Relaxed structures: P-6m2 TaN(11-20) on P63mc GaN(11-20)

2 cells of TaN(11-20) on 1 of GaN(11-20), with [1-100] along [0001]; the film is strained by +2.1% and −4.3% in the plane and +0.4% along its normal. The learned potential PET-MAD placed the film on the substrate, for up to three pairs of terminations. DFT then relaxed up to 6 Å on each side of the interface, with the rest of the substrate held and the rest of the film rigid, and the same atoms of each slab alone.

The interface (24 Ga, 40 N and 16 Ta atoms), relaxed in r2SCAN+rVV10:
80
Lattice="5.1828 0 0 0 5.512 0 0 0 43.2" pbc="T T F"
N 3.25 0.934 6.782
N 0.658 4.575 6.782
Ga 5.057 0.725 7.01
Ga 2.465 4.783 7.008
Ga 2.592 1.857 8.331
Ga 5.181 3.653 8.33
N 0.642 1.835 8.369
N 3.233 3.675 8.369
N 3.223 0.927 9.958
Ga 5.177 0.911 9.986
N 0.632 4.583 9.958
Ga 2.586 4.6 9.986
N 0.639 1.837 11.553
Ga 2.591 1.837 11.553
Ga 0 3.675 11.553
N 3.23 3.675 11.553
Ga 0 0.919 13.144
N 3.23 0.919 13.144
N 0.639 4.593 13.144
Ga 2.591 4.593 13.144
N 0.639 1.837 14.735
Ga 2.591 1.837 14.735
Ga 0 3.675 14.735
N 3.23 3.675 14.735
Ga 0 0.919 16.326
N 3.23 0.919 16.326
N 0.639 4.593 16.326
Ga 2.591 4.593 16.326
N 0.639 1.837 17.918
Ga 2.591 1.837 17.918
Ga 0 3.675 17.918
N 3.23 3.675 17.918
N 3.225 0.909 19.498
Ga 5.17 0.915 19.473
N 0.638 4.597 19.512
Ga 2.592 4.587 19.528
N 0.628 1.862 21.004
Ga 2.563 1.828 21.078
Ga 0.012 3.685 21.105
N 3.236 3.662 21.156
N 3.221 0.891 22.636
Ga 5.151 0.982 22.601
N 0.668 4.688 22.685
Ga 2.614 4.566 22.763
N 0.676 2.018 23.958
Ga 0.093 3.732 24.224
Ga 2.432 1.599 24.25
N 3.312 3.935 24.57
Ta 3.675 5.35 26.247
Ta 3.706 2.565 26.297
N 0.153 3.975 26.307
N 0.006 1.166 26.474
N 2.728 1.194 27.716
Ta 1.013 2.566 27.689
N 2.739 3.954 27.691
Ta 0.996 5.336 27.699
N 0.163 1.196 29.2
Ta 3.61 2.574 29.191
N 0.169 3.949 29.176
Ta 3.607 5.328 29.184
N 2.74 1.194 30.66
Ta 1.021 2.573 30.655
N 2.736 3.952 30.66
Ta 1.022 5.329 30.656
N 0.146 1.195 32.127
Ta 3.615 2.573 32.132
N 0.146 3.951 32.127
Ta 3.615 5.329 32.132
N 2.751 1.194 33.581
Ta 1.024 2.572 33.592
N 2.751 3.95 33.581
Ta 1.024 5.329 33.592
N 0.143 1.193 35.101
Ta 3.595 2.575 35.101
N 0.143 3.949 35.101
Ta 3.595 5.331 35.101
N 2.657 1.194 36.403
N 2.657 3.95 36.403
Ta 1.143 2.574 36.458
Ta 1.143 5.33 36.458

The strained slab of P-6m2 TaN(11-20) alone (16 N and 16 Ta atoms), relaxed in r2SCAN+rVV10:
32
Lattice="5.1828 0 0 0 5.512 0 0 0 24" pbc="T T F"
Ta 3.691 2.586 6.931
Ta 3.691 5.342 6.931
N 0.014 1.208 6.995
N 0.014 3.964 6.995
N 2.689 1.208 8.313
Ta 0.975 2.586 8.294
N 2.689 3.964 8.313
Ta 0.975 5.342 8.294
N 0.134 1.208 9.795
Ta 3.576 2.586 9.795
N 0.134 3.964 9.795
Ta 3.576 5.342 9.795
N 2.709 1.208 11.268
Ta 0.992 2.586 11.26
N 2.709 3.964 11.268
Ta 0.992 5.342 11.26
N 0.116 1.207 12.733
Ta 3.585 2.586 12.738
N 0.116 3.963 12.733
Ta 3.585 5.342 12.738
N 2.72 1.207 14.188
Ta 0.994 2.585 14.198
N 2.72 3.963 14.188
Ta 0.994 5.341 14.198
N 0.113 1.206 15.707
Ta 3.564 2.587 15.707
N 0.113 3.962 15.707
Ta 3.564 5.343 15.707
N 2.627 1.207 17.009
N 2.627 3.963 17.009
Ta 1.113 2.587 17.064
Ta 1.113 5.343 17.064
